Relaxed structures from a DFT study of Mo(C6H6)2 adsorbed on bare TiN(100)

They can include metastable forms and reference structures, such as a clean host or a free molecule. Learned potentials proposed many of the starting structures, and made any amorphous part.

A slab (C12H12MoN52Ti52), relaxed in r2SCAN+rVV10 with the first 52 atoms held:
129
Lattice="10.77 0 0 0 10.77 0 0 0 27" pbc="T T F"
N 0 0 5
Ti 2.071 0.414 5
N 4.142 0.828 5
Ti 6.213 1.243 5
N 8.285 1.657 5
Ti 10.356 2.071 5
N 1.657 2.485 5
Ti 3.728 2.9 5
N 5.799 3.314 5
Ti 7.87 3.728 5
N 9.941 4.142 5
Ti 1.243 4.557 5
N 3.314 4.971 5
Ti 5.385 5.385 5
N 7.456 5.799 5
Ti 9.527 6.213 5
N 0.828 6.628 5
Ti 2.9 7.042 5
N 4.971 7.456 5
Ti 7.042 7.87 5
N 9.113 8.285 5
Ti 0.414 8.699 5
N 2.485 9.113 5
Ti 4.557 9.527 5
N 6.628 9.941 5
Ti 8.699 10.356 5
Ti 0 0 7.112
N 2.071 0.414 7.112
Ti 4.142 0.828 7.112
N 6.213 1.243 7.112
Ti 8.285 1.657 7.112
N 10.356 2.071 7.112
Ti 1.657 2.485 7.112
N 3.728 2.9 7.112
Ti 5.799 3.314 7.112
N 7.87 3.728 7.112
Ti 9.941 4.142 7.112
N 1.243 4.557 7.112
Ti 3.314 4.971 7.112
N 5.385 5.385 7.112
Ti 7.456 5.799 7.112
N 9.527 6.213 7.112
Ti 0.828 6.628 7.112
N 2.9 7.042 7.112
Ti 4.971 7.456 7.112
N 7.042 7.87 7.112
Ti 9.113 8.285 7.112
N 0.414 8.699 7.112
Ti 2.485 9.113 7.112
N 4.557 9.527 7.112
Ti 6.628 9.941 7.112
N 8.699 10.356 7.112
N -0.001 0 9.241
Ti 2.073 0.416 9.224
N 4.141 0.829 9.238
Ti 6.213 1.243 9.212
N 8.285 1.657 9.239
Ti 10.354 2.07 9.224
N 1.657 2.485 9.241
Ti 3.732 2.898 9.227
N 5.799 3.315 9.238
Ti 7.868 3.725 9.228
N 9.941 4.141 9.24
Ti 1.244 4.555 9.221
N 3.315 4.971 9.24
Ti 5.386 5.383 9.224
N 7.456 5.799 9.241
Ti 9.526 6.212 9.221
N 0.828 6.628 9.239
Ti 2.901 7.043 9.221
N 4.971 7.457 9.241
Ti 7.041 7.872 9.224
N 9.112 8.285 9.24
Ti 0.413 8.7 9.221
N 2.486 9.114 9.24
Ti 4.559 9.53 9.228
N 6.628 9.941 9.239
Ti 8.695 10.358 9.228
Ti -0.001 0.001 11.231
Ti 4.151 0.829 11.239
Ti 8.276 1.656 11.24
Ti 1.658 2.484 11.231
Ti 5.8 3.305 11.24
Ti 9.943 4.141 11.23
Ti 3.315 4.971 11.23
Ti 7.455 5.799 11.231
Ti 0.828 6.628 11.23
Ti 4.972 7.457 11.231
Ti 9.112 8.284 11.23
Ti 2.484 9.115 11.23
Ti 6.627 9.95 11.24
N 6.213 1.243 11.313
N 2.07 0.414 11.391
N 10.357 2.072 11.391
N 3.725 2.902 11.379
N 7.872 3.731 11.377
N 1.243 4.557 11.386
N 5.384 5.387 11.391
N 9.528 6.213 11.386
N 2.899 7.042 11.386
N 7.043 7.869 11.391
N 0.414 8.698 11.385
N 4.554 9.524 11.377
N 8.702 10.354 11.377
C 5.418 0.068 14.265
H 8.736 0.996 14.292
C 7.656 1.098 14.268
C 4.823 1.358 14.267
H 3.743 1.461 14.29
C 7.062 2.388 14.262
C 5.647 2.521 14.266
H 7.688 3.273 14.27
H 5.192 3.507 14.292
H 7.288 9.72 14.296
H 4.792 9.953 14.274
C 6.832 10.705 14.27
Mo 6.241 1.232 16.038
C 5.518 0.025 17.83
C 6.936 0.004 17.834
C 7.662 1.218 17.827
H 8.745 1.2 17.811
H 3.747 1.281 17.83
C 4.83 1.263 17.838
C 5.555 2.477 17.826
C 6.973 2.457 17.811
H 5.028 3.424 17.81
H 7.53 3.386 17.791
H 7.464 9.828 17.825
H 4.962 9.865 17.825

A slab (C12H12MoN52Ti52), relaxed in r2SCAN+rVV10 with the first 52 atoms held:
129
Lattice="10.77 0 0 0 10.77 0 0 0 27" pbc="T T F"
N 0 0 5
Ti 2.071 0.414 5
N 4.142 0.828 5
Ti 6.213 1.243 5
N 8.285 1.657 5
Ti 10.356 2.071 5
N 1.657 2.485 5
Ti 3.728 2.9 5
N 5.799 3.314 5
Ti 7.87 3.728 5
N 9.941 4.142 5
Ti 1.243 4.557 5
N 3.314 4.971 5
Ti 5.385 5.385 5
N 7.456 5.799 5
Ti 9.527 6.213 5
N 0.828 6.628 5
Ti 2.9 7.042 5
N 4.971 7.456 5
Ti 7.042 7.87 5
N 9.113 8.285 5
Ti 0.414 8.699 5
N 2.485 9.113 5
Ti 4.557 9.527 5
N 6.628 9.941 5
Ti 8.699 10.356 5
Ti 0 0 7.112
N 2.071 0.414 7.112
Ti 4.142 0.828 7.112
N 6.213 1.243 7.112
Ti 8.285 1.657 7.112
N 10.356 2.071 7.112
Ti 1.657 2.485 7.112
N 3.728 2.9 7.112
Ti 5.799 3.314 7.112
N 7.87 3.728 7.112
Ti 9.941 4.142 7.112
N 1.243 4.557 7.112
Ti 3.314 4.971 7.112
N 5.385 5.385 7.112
Ti 7.456 5.799 7.112
N 9.527 6.213 7.112
Ti 0.828 6.628 7.112
N 2.9 7.042 7.112
Ti 4.971 7.456 7.112
N 7.042 7.87 7.112
Ti 9.113 8.285 7.112
N 0.414 8.699 7.112
Ti 2.485 9.113 7.112
N 4.557 9.527 7.112
Ti 6.628 9.941 7.112
N 8.699 10.356 7.112
N 0 0 9.241
Ti 2.07 0.413 9.221
N 4.142 0.828 9.239
Ti 6.215 1.244 9.221
N 8.285 1.657 9.241
Ti 10.355 2.073 9.224
N 1.656 2.486 9.24
Ti 3.727 2.901 9.221
N 5.799 3.315 9.24
Ti 7.873 3.731 9.228
N 9.942 4.141 9.239
Ti 1.239 4.559 9.228
N 3.313 4.971 9.24
Ti 5.387 5.386 9.223
N 7.455 5.799 9.238
Ti 9.528 6.213 9.212
N 0.829 6.628 9.238
Ti 2.897 7.04 9.224
N 4.971 7.456 9.241
Ti 7.046 7.869 9.228
N 9.113 8.286 9.239
Ti 0.412 8.695 9.228
N 2.485 9.112 9.24
Ti 4.558 9.526 9.221
N 6.629 9.941 9.24
Ti 8.7 10.354 9.224
Ti -0.001 -0.001 11.231
Ti 4.142 0.828 11.23
Ti 8.286 1.658 11.231
Ti 1.656 2.485 11.23
Ti 5.798 3.315 11.23
Ti 9.941 4.151 11.241
Ti 3.314 4.972 11.23
Ti 7.465 5.8 11.237
Ti 0.819 6.627 11.24
Ti 4.971 7.455 11.231
Ti 9.114 8.277 11.24
Ti 2.487 9.112 11.23
Ti 6.63 9.942 11.231
N 9.527 6.213 11.312
N 2.072 0.414 11.386
N 6.213 1.243 11.386
N 10.357 2.069 11.39
N 3.728 2.899 11.386
N 7.869 3.725 11.379
N 1.246 4.553 11.376
N 5.384 5.384 11.391
N 2.901 7.042 11.392
N 7.04 7.872 11.379
N 0.416 8.703 11.376
N 4.557 9.528 11.386
N 8.698 10.358 11.39
C 0.176 5.782 14.247
C 10.648 7.169 14.247
H 10.119 3.764 14.285
H 7.734 4.535 14.284
C 9.89 4.826 14.257
C 8.536 5.264 14.263
H 1.207 5.445 14.255
C 8.238 6.652 14.267
H 7.207 6.989 14.29
C 9.293 7.607 14.262
H 0.68 7.898 14.257
H 9.067 8.669 14.293
Mo 9.606 6.217 16.028
H 10.252 3.797 17.805
H 7.842 4.46 17.814
C 9.979 4.846 17.82
C 8.613 5.22 17.821
H 1.261 5.55 17.779
C 0.217 5.838 17.801
C 8.256 6.593 17.826
H 7.212 6.882 17.823
C 10.63 7.212 17.803
C 9.265 7.586 17.827
H 0.631 7.973 17.783
H 8.992 8.635 17.817

A slab (C12H12MoN52Ti52), relaxed in r2SCAN+rVV10 with the first 52 atoms held:
129
Lattice="10.77 0 0 0 10.77 0 0 0 27" pbc="T T F"
N 0 0 5
Ti 2.071 0.414 5
N 4.142 0.828 5
Ti 6.213 1.243 5
N 8.285 1.657 5
Ti 10.356 2.071 5
N 1.657 2.485 5
Ti 3.728 2.9 5
N 5.799 3.314 5
Ti 7.87 3.728 5
N 9.941 4.142 5
Ti 1.243 4.557 5
N 3.314 4.971 5
Ti 5.385 5.385 5
N 7.456 5.799 5
Ti 9.527 6.213 5
N 0.828 6.628 5
Ti 2.9 7.042 5
N 4.971 7.456 5
Ti 7.042 7.87 5
N 9.113 8.285 5
Ti 0.414 8.699 5
N 2.485 9.113 5
Ti 4.557 9.527 5
N 6.628 9.941 5
Ti 8.699 10.356 5
Ti 0 0 7.112
N 2.071 0.414 7.112
Ti 4.142 0.828 7.112
N 6.213 1.243 7.112
Ti 8.285 1.657 7.112
N 10.356 2.071 7.112
Ti 1.657 2.485 7.112
N 3.728 2.9 7.112
Ti 5.799 3.314 7.112
N 7.87 3.728 7.112
Ti 9.941 4.142 7.112
N 1.243 4.557 7.112
Ti 3.314 4.971 7.112
N 5.385 5.385 7.112
Ti 7.456 5.799 7.112
N 9.527 6.213 7.112
Ti 0.828 6.628 7.112
N 2.9 7.042 7.112
Ti 4.971 7.456 7.112
N 7.042 7.87 7.112
Ti 9.113 8.285 7.112
N 0.414 8.699 7.112
Ti 2.485 9.113 7.112
N 4.557 9.527 7.112
Ti 6.628 9.941 7.112
N 8.699 10.356 7.112
N 0 0.001 9.24
Ti 2.073 0.418 9.228
N 4.142 0.828 9.238
Ti 6.21 1.245 9.228
N 8.284 1.657 9.241
Ti 10.358 2.073 9.224
N 1.656 2.485 9.238
Ti 3.728 2.9 9.212
N 5.8 3.314 9.238
Ti 7.868 3.727 9.224
N 9.942 4.142 9.241
Ti 1.246 4.555 9.228
N 3.314 4.972 9.238
Ti 5.383 5.381 9.228
N 7.456 5.798 9.24
Ti 9.529 6.212 9.221
N 0.829 6.628 9.24
Ti 2.901 7.04 9.224
N 4.971 7.456 9.241
Ti 7.041 7.869 9.221
N 9.113 8.285 9.239
Ti 0.416 8.7 9.221
N 2.486 9.114 9.241
Ti 4.555 9.53 9.224
N 6.627 9.942 9.24
Ti 8.697 10.357 9.221
Ti -0.001 0.001 11.23
Ti 4.141 0.837 11.24
Ti 8.284 1.658 11.231
Ti 1.665 2.486 11.239
Ti 5.79 3.313 11.24
Ti 9.942 4.141 11.231
Ti 3.315 4.963 11.24
Ti 7.457 5.798 11.23
Ti 0.83 6.629 11.231
Ti 4.97 7.455 11.231
Ti 9.113 8.285 11.23
Ti 2.487 9.114 11.231
Ti 6.626 9.94 11.231
N 3.728 2.9 11.313
N 2.069 0.411 11.378
N 6.216 1.24 11.377
N 10.354 2.07 11.391
N 7.872 3.729 11.391
N 1.24 4.559 11.377
N 5.387 5.388 11.378
N 9.528 6.214 11.386
N 2.899 7.044 11.391
N 7.042 7.87 11.386
N 0.414 8.699 11.386
N 4.557 9.525 11.391
N 8.699 10.355 11.386
H 3.711 0.4 14.292
C 3.721 1.485 14.265
H 5.891 1.637 14.264
H 1.55 1.67 14.294
C 2.493 2.208 14.268
C 4.957 2.187 14.257
C 2.505 3.628 14.264
C 4.969 3.607 14.261
H 5.912 4.144 14.281
H 1.571 4.178 14.276
C 3.741 4.33 14.265
H 3.751 5.415 14.291
Mo 3.737 2.907 16.035
H 3.756 0.407 17.816
C 3.751 1.491 17.828
H 1.587 1.645 17.823
H 5.916 1.666 17.791
C 2.522 2.192 17.831
C 4.976 2.204 17.809
C 2.514 3.61 17.822
C 4.968 3.622 17.819
H 1.574 4.147 17.814
H 5.903 4.169 17.802
C 3.739 4.323 17.829
H 3.735 5.406 17.817

A slab (C12H12MoN52Ti52), relaxed in rev-vdW-DF2 with the first 52 atoms held:
129
Lattice="10.7851 0 0 0 10.7851 0 0 0 27.0378" pbc="T T F"
N 0 0 5.007
Ti 2.074 0.415 5.007
N 4.148 0.829 5.007
Ti 6.222 1.245 5.007
N 8.297 1.659 5.007
Ti 10.37 2.074 5.007
N 1.659 2.489 5.007
Ti 3.733 2.904 5.007
N 5.807 3.319 5.007
Ti 7.881 3.733 5.007
N 9.955 4.148 5.007
Ti 1.245 4.563 5.007
N 3.319 4.978 5.007
Ti 5.393 5.393 5.007
N 7.466 5.807 5.007
Ti 9.54 6.222 5.007
N 0.829 6.637 5.007
Ti 2.904 7.052 5.007
N 4.978 7.466 5.007
Ti 7.052 7.881 5.007
N 9.126 8.297 5.007
Ti 0.415 8.711 5.007
N 2.489 9.126 5.007
Ti 4.563 9.54 5.007
N 6.637 9.955 5.007
Ti 8.711 10.37 5.007
Ti 0 0 7.122
N 2.074 0.415 7.122
Ti 4.148 0.829 7.122
N 6.222 1.245 7.122
Ti 8.297 1.659 7.122
N 10.37 2.074 7.122
Ti 1.659 2.489 7.122
N 3.733 2.904 7.122
Ti 5.807 3.319 7.122
N 7.881 3.733 7.122
Ti 9.955 4.148 7.122
N 1.245 4.563 7.122
Ti 3.319 4.978 7.122
N 5.393 5.393 7.122
Ti 7.466 5.807 7.122
N 9.54 6.222 7.122
Ti 0.829 6.637 7.122
N 2.904 7.052 7.122
Ti 4.978 7.466 7.122
N 7.052 7.881 7.122
Ti 9.126 8.297 7.122
N 0.415 8.711 7.122
Ti 2.489 9.126 7.122
N 4.563 9.54 7.122
Ti 6.637 9.955 7.122
N 8.711 10.37 7.122
Ti 2.075 0.418 9.236
N 4.148 0.829 9.25
Ti 6.22 1.246 9.235
Ti 10.372 2.075 9.234
Ti 3.733 2.904 9.224
Ti 7.88 3.732 9.232
Ti 1.248 4.561 9.236
Ti 5.39 5.39 9.236
Ti 9.541 6.221 9.23
Ti 2.905 7.05 9.233
Ti 7.051 7.88 9.231
Ti 0.416 8.713 9.23
Ti 4.562 9.542 9.232
Ti 8.71 10.372 9.231
N 0 0.001 9.254
N 8.296 1.66 9.255
N 1.658 2.489 9.25
N 5.808 3.319 9.25
N 9.956 4.148 9.254
N 3.318 4.979 9.25
N 7.466 5.807 9.254
N 0.83 6.637 9.253
N 4.977 7.466 9.254
N 9.126 8.296 9.253
N 2.489 9.126 9.254
N 6.636 9.956 9.254
Ti 10.784 0.001 11.246
Ti 4.147 0.836 11.249
Ti 8.295 1.66 11.247
Ti 5.801 3.318 11.25
Ti 9.955 4.147 11.246
Ti 7.467 5.807 11.246
Ti 0.83 6.638 11.244
Ti 4.976 7.467 11.246
Ti 9.126 8.296 11.245
Ti 2.49 9.126 11.246
Ti 6.636 9.955 11.245
Ti 1.667 2.49 11.253
N 3.734 2.903 11.338
Ti 3.319 4.97 11.253
N 2.073 0.412 11.393
N 6.223 1.244 11.396
N 10.369 2.074 11.405
N 7.882 3.734 11.404
N 1.241 4.565 11.389
N 5.394 5.394 11.393
N 9.54 6.223 11.399
N 2.903 7.053 11.405
N 7.052 7.881 11.4
N 0.414 8.711 11.4
N 4.563 9.54 11.404
N 8.711 10.37 11.399
H 2.454 0.747 14.343
C 2.968 1.711 14.331
H 1.116 2.883 14.317
C 2.21 2.92 14.307
C 2.881 4.183 14.305
C 4.305 4.232 14.326
H 2.298 5.108 14.306
H 4.82 5.196 14.336
H 4.974 0.837 14.4
C 4.392 1.762 14.358
C 5.061 3.023 14.357
H 6.154 3.062 14.401
Mo 3.602 2.994 16.099
H 1.048 2.975 17.814
C 2.826 4.238 17.848
H 2.262 5.173 17.806
H 2.343 0.821 17.869
H 4.857 0.869 17.938
C 2.871 1.776 17.88
C 4.293 1.804 17.922
C 2.139 2.995 17.853
C 4.98 3.047 17.922
H 6.072 3.067 17.935
C 4.248 4.265 17.874
H 4.778 5.22 17.858

A slab (C12H12MoN52Ti52), relaxed in vdW-DF2 with the first 52 atoms held:
129
Lattice="11.0371 0 0 0 11.0371 0 0 0 27.6696" pbc="T T F"
N 0 0 5.124
Ti 2.122 0.424 5.124
N 4.245 0.849 5.124
Ti 6.367 1.274 5.124
N 8.491 1.698 5.124
Ti 10.613 2.122 5.124
N 1.698 2.547 5.124
Ti 3.821 2.972 5.124
N 5.943 3.396 5.124
Ti 8.065 3.821 5.124
N 10.188 4.245 5.124
Ti 1.274 4.67 5.124
N 3.396 5.094 5.124
Ti 5.519 5.519 5.124
N 7.641 5.943 5.124
Ti 9.763 6.367 5.124
N 0.849 6.792 5.124
Ti 2.972 7.217 5.124
N 5.094 7.641 5.124
Ti 7.217 8.065 5.124
N 9.339 8.491 5.124
Ti 0.424 8.915 5.124
N 2.547 9.339 5.124
Ti 4.67 9.763 5.124
N 6.792 10.188 5.124
Ti 8.915 10.613 5.124
Ti 0 0 7.288
N 2.122 0.424 7.288
Ti 4.245 0.849 7.288
N 6.367 1.274 7.288
Ti 8.491 1.698 7.288
N 10.613 2.122 7.288
Ti 1.698 2.547 7.288
N 3.821 2.972 7.288
Ti 5.943 3.396 7.288
N 8.065 3.821 7.288
Ti 10.188 4.245 7.288
N 1.274 4.67 7.288
Ti 3.396 5.094 7.288
N 5.519 5.519 7.288
Ti 7.641 5.943 7.288
N 9.763 6.367 7.288
Ti 0.849 6.792 7.288
N 2.972 7.217 7.288
Ti 5.094 7.641 7.288
N 7.217 8.065 7.288
Ti 9.339 8.491 7.288
N 0.424 8.915 7.288
Ti 2.547 9.339 7.288
N 4.67 9.763 7.288
Ti 6.792 10.188 7.288
N 8.915 10.613 7.288
Ti 3.821 2.973 9.447
Ti 9.765 6.367 9.448
Ti 7.216 8.065 9.449
Ti 0.425 8.916 9.449
Ti 4.669 9.764 9.449
Ti 8.914 10.614 9.449
N 0 0.001 9.481
Ti 2.123 0.427 9.453
N 4.245 0.848 9.476
Ti 6.366 1.275 9.453
N 8.49 1.698 9.482
Ti 10.613 2.123 9.45
N 1.697 2.547 9.475
N 5.944 3.396 9.475
Ti 8.063 3.82 9.45
N 10.188 4.245 9.482
Ti 1.277 4.669 9.453
N 3.396 5.095 9.475
Ti 5.516 5.517 9.454
N 7.641 5.943 9.481
N 0.85 6.793 9.481
Ti 2.972 7.214 9.452
N 5.094 7.641 9.481
N 9.339 8.49 9.48
N 2.547 9.339 9.482
N 6.792 10.188 9.481
Ti -0.001 0.001 11.517
Ti 4.245 0.852 11.514
Ti 8.49 1.699 11.518
Ti 1.702 2.548 11.514
Ti 5.939 3.396 11.516
Ti 10.188 4.245 11.517
Ti 3.396 5.09 11.52
Ti 7.643 5.943 11.516
Ti 0.849 6.794 11.516
Ti 5.093 7.642 11.516
Ti 9.339 8.49 11.516
Ti 2.548 9.34 11.518
Ti 6.792 10.188 11.517
N 3.82 2.971 11.612
N 1.272 4.67 11.649
N 5.52 5.52 11.648
N 2.123 0.425 11.655
N 6.367 1.273 11.654
N 10.612 2.123 11.658
N 8.066 3.821 11.658
N 9.764 6.368 11.655
N 2.971 7.218 11.659
N 7.217 8.066 11.655
N 0.424 8.915 11.655
N 4.67 9.763 11.657
N 8.915 10.613 11.655
C 4.742 4.354 14.825
C 3.338 4.617 14.813
H 5.446 5.176 14.786
H 2.978 5.64 14.787
H 2.177 1.365 14.938
C 4.285 1.925 14.918
C 2.882 2.188 14.906
H 6.281 2.808 14.888
C 5.215 3.008 14.873
C 2.408 3.532 14.858
H 1.343 3.734 14.853
H 4.646 0.903 14.962
Mo 3.814 3.346 16.726
C 4.788 4.471 18.546
C 3.4 4.792 18.54
H 5.527 5.262 18.506
H 3.085 5.826 18.491
C 2.844 2.39 18.645
H 6.258 2.865 18.619
C 5.204 3.109 18.611
C 2.428 3.753 18.587
H 1.374 3.998 18.576
H 4.548 1.035 18.711
H 2.106 1.6 18.681
C 4.232 2.07 18.665
